Relaxed structures: P4/mbm KAlF4(001) on P21/c TaON(100)

1 cell of KAlF4(001) on 1 of TaON(100), with [010] along [010]; the film is strained by +3.9% and +1.0% in the plane and −0.7% along its normal. The learned potential PET-MAD placed the film on the substrate, for up to three pairs of terminations. DFT then relaxed up to 6 Å on each side of the interface, with the rest of the substrate held and the rest of the film rigid, and the same atoms of each slab alone.

The interface (6 Al, 24 F, 6 K, 16 N, 16 O and 16 Ta atoms), relaxed in r2SCAN+rVV10:
84
Lattice="5.0313 0 0 0 5.1739 0 0 0 51.2" pbc="T T F"
O 1.169 0.209 6.651
O 1.349 2.797 6.651
Ta 2.157 1.401 7.793
Ta 0.357 3.987 7.796
N 3.767 0.172 8.384
N 3.779 2.757 8.386
N 1.295 0.059 9.138
N 1.22 2.645 9.139
Ta 4.754 1.399 9.753
Ta 2.793 3.986 9.751
O 3.395 2.288 10.879
O 4.152 4.875 10.878
O 0.858 1.373 11.532
O 1.659 3.96 11.53
Ta 2.291 2.242 12.635
Ta 0.225 4.829 12.635
N 3.742 0.995 13.367
N 3.805 3.582 13.367
N 1.29 0.886 13.926
N 1.226 3.473 13.926
Ta 4.807 2.226 14.657
Ta 2.74 4.813 14.657
O 4.168 0.496 15.781
O 3.379 3.083 15.781
O 0.864 2.208 16.399
O 1.652 4.795 16.399
Ta 0.225 0.478 17.523
Ta 2.291 3.065 17.523
N 3.742 1.818 18.255
N 3.805 4.405 18.255
N 1.29 1.709 18.814
N 1.226 4.296 18.814
Ta 2.74 0.463 19.545
Ta 4.807 3.049 19.545
O 4.179 1.321 20.657
O 3.37 3.908 20.656
O 1.643 0.437 21.302
O 0.877 3.025 21.301
Ta 0.268 1.309 22.421
Ta 2.253 3.894 22.423
N 3.807 0.065 23.035
N 3.747 2.653 23.034
N 1.284 2.552 23.788
N 1.242 5.14 23.792
Ta 2.876 1.343 24.381
Ta 4.682 3.934 24.389
O 3.918 2.472 25.506
O 3.666 5.073 25.517
K 4.78 1.261 27.753
F 2.25 1.136 28.24
F 0.007 3.86 28.239
F 3.419 2.714 29.834
F 3.848 0.155 29.967
Al 2.357 1.222 30
Al 4.884 3.81 29.989
F 0.87 2.28 30.053
F 1.323 4.891 30.181
F 4.751 3.76 31.744
F 2.467 1.32 31.751
K 4.871 1.259 33.045
K 2.356 3.845 33.044
F 2.358 1.259 34.326
F 4.871 3.846 34.325
F 3.878 0.226 36.086
Al 2.356 1.258 36.084
F 0.833 2.289 36.082
F 3.35 2.814 36.086
Al 4.872 3.845 36.084
F 1.362 4.877 36.083
F 2.355 1.258 37.841
F 4.873 3.845 37.842
K 4.871 1.259 39.124
K 2.356 3.845 39.122
F 2.352 1.252 40.422
F 4.859 3.85 40.414
F 3.827 0.183 42.178
Al 2.344 1.257 42.185
F 0.859 2.327 42.161
F 3.36 2.792 42.174
Al 4.861 3.843 42.175
F 1.33 4.894 42.175
F 2.337 1.264 43.946
F 4.862 3.839 43.939
K 2.348 3.851 44.536

The strained slab of P4/mbm KAlF4(001) alone (6 Al, 24 F and 6 K atoms), relaxed in r2SCAN+rVV10:
36
Lattice="5.0313 0 0 0 5.1739 0 0 0 30.24" pbc="T T F"
K 4.893 1.262 6.698
F 2.378 1.273 7.269
F 4.885 3.848 7.263
F 3.879 0.219 9.031
Al 2.375 1.266 9.029
F 0.871 2.313 9.035
Al 4.891 3.853 9.02
F 1.342 4.926 9.031
F 3.407 2.781 9.051
F 2.372 1.26 10.789
F 4.897 3.859 10.782
K 4.899 1.268 12.079
K 2.384 3.854 12.078
F 2.385 1.267 13.36
F 4.898 3.854 13.359
F 3.905 0.235 15.12
Al 2.384 1.267 15.117
F 0.861 2.298 15.116
F 3.378 2.823 15.12
Al 4.9 3.854 15.117
F 1.39 4.886 15.116
F 2.382 1.267 16.875
F 4.901 3.853 16.875
K 4.899 1.268 18.158
K 2.384 3.854 18.156
F 4.886 3.859 19.448
F 2.379 1.261 19.456
F 3.854 0.192 21.211
Al 2.372 1.266 21.219
F 0.887 2.336 21.195
F 3.387 2.801 21.208
Al 4.889 3.852 21.209
F 1.358 4.903 21.209
F 2.365 1.272 22.979
F 4.89 3.848 22.973
K 2.376 3.86 23.57
